Relaxed crystal structures

V4CP2 (P-62m), relaxed in r2SCAN:
{"group": "P-62m", "cell": {"a": 9.488, "c": 3.15}, "sites": [["V", "3f", 0.186, 0, 0], ["V", "3f", 0.4665, 0, 0], ["V", "6k", 0.2077, 0.7559, 0.5], ["C", "3g", 0.3304, 0, 0.5], ["P", "1b", 0, 0, 0.5], ["P", "2c", "1/3", "2/3", 0], ["P", "3f", 0.7175, 0, 0]]}

YCoC (P42/mmc), relaxed in PBEsol:
{"group": "P4_2/mmc", "cell": {"a": 3.582, "c": 6.837}, "sites": [["Y", "2e", 0, 0, 0.25], ["Co", "2b", 0.5, 0.5, 0], ["C", "2c", 0, 0.5, 0]]}

Cs2MgFe(CN)6 (Fm-3m), relaxed in r2SCAN:
{"group": "Fm-3m", "cell": {"a": 10.384}, "sites": [["Cs", "8c", 0.25, 0.25, 0.25], ["Mg", "4b", 0.5, 0.5, 0.5], ["Fe", "4a", 0, 0, 0], ["C", "24e", 0.1808, 0, 0], ["N", "24e", 0.2933, 0, 0]]}

Cs4LiMgFe2(CN)12 (R-3m), relaxed in r2SCAN:
{"group": "R-3m", "cell": {"a": 7.383, "c": 36.421}, "sites": [["Mg", "3a", 0, 0, 0], ["Li", "3b", 0, 0, 0.5], ["Fe", "6c", 0, 0, 0.2519], ["Cs", "6c", 0, 0, 0.1307], ["Cs", "6c", 0, 0, 0.3812], ["N", "18h", 0.8629, 0.1371, 0.0338], ["C", "18h", 0.7877, 0.2123, 0.0519], ["C", "18h", 0.5466, 0.4534, 0.112], ["N", "18h", 0.4737, 0.5263, 0.1313]]}

ScFeC (P42/mmc), relaxed in r2SCAN:
{"group": "P4_2/mmc", "cell": {"a": 3.616, "c": 6.198}, "sites": [["Sc", "2e", 0, 0, 0.25], ["Fe", "2b", 0.5, 0.5, 0], ["C", "2c", 0, 0.5, 0]]}

CaLuCo2C2 (P-4m2), relaxed in r2SCAN:
{"group": "P-4m2", "cell": {"a": 3.631, "c": 6.91}, "sites": [["Ca", "1a", 0, 0, 0], ["Lu", "1d", 0, 0, 0.5], ["Co", "2f", 0.5, 0.5, 0.2776], ["C", "2g", 0, 0.5, 0.2679]]}

YFeC2 (Amm2), relaxed in r2SCAN:
{"group": "Amm2", "cell": {"a": 3.745, "b": 4.521, "c": 5.886}, "sites": [["Y", "2a", 0, 0, 0], ["Fe", "2b", 0.5, 0, 0.5934], ["C", "4e", 0.5, 0.1562, 0.2831]]}

YCoC (P4/mmm), relaxed in r2SCAN:
{"group": "P4/mmm", "cell": {"a": 3.563, "c": 3.624}, "sites": [["Y", "1a", 0, 0, 0], ["C", "1c", 0.5, 0.5, 0], ["Co", "1d", 0.5, 0.5, 0.5]]}

YCoC (Cmcm), relaxed in r2SCAN:
{"group": "Cmcm", "cell": {"a": 3.734, "b": 13.769, "c": 3.669}, "sites": [["Y", "4c", 0, 0.3456, 0.25], ["Co", "4c", 0, 0.0427, 0.25], ["C", "4c", 0, 0.1677, 0.25]]}

LuCoC (P42/mmc), relaxed in PBEsol:
{"group": "P4_2/mmc", "cell": {"a": 3.557, "c": 6.499}, "sites": [["Lu", "2e", 0, 0, 0.25], ["Co", "2b", 0.5, 0.5, 0], ["C", "2c", 0, 0.5, 0]]}

LuYCo2C2 (P-4m2), relaxed in r2SCAN:
{"group": "P-4m2", "cell": {"a": 3.613, "c": 6.782}, "sites": [["Y", "1a", 0, 0, 0], ["Lu", "1d", 0, 0, 0.5], ["Co", "2f", 0.5, 0.5, 0.2625], ["C", "2g", 0, 0.5, 0.2586]]}

LuYCo2C2 (P42/mcm), relaxed in r2SCAN:
{"group": "P4_2/mcm", "cell": {"a": 5.113, "c": 6.776}, "sites": [["Y", "2b", 0, 0, 0.25], ["Lu", "2d", 0.5, 0.5, 0.25], ["Co", "4f", 0, 0.5, 0], ["C", "4i", 0.2555, 0.2555, 0]]}

LuYCo2C2 (Pmmm), relaxed in r2SCAN:
{"group": "Pmmm", "cell": {"a": 3.619, "b": 3.617, "c": 13.519}, "sites": [["Y", "2q", 0, 0, 0.1281], ["Lu", "2q", 0, 0, 0.3781], ["Co", "1f", 0.5, 0.5, 0], ["Co", "1h", 0.5, 0.5, 0.5], ["Co", "2t", 0.5, 0.5, 0.2602], ["C", "1e", 0, 0.5, 0], ["C", "1g", 0, 0.5, 0.5], ["C", "2s", 0.5, 0, 0.2585]]}
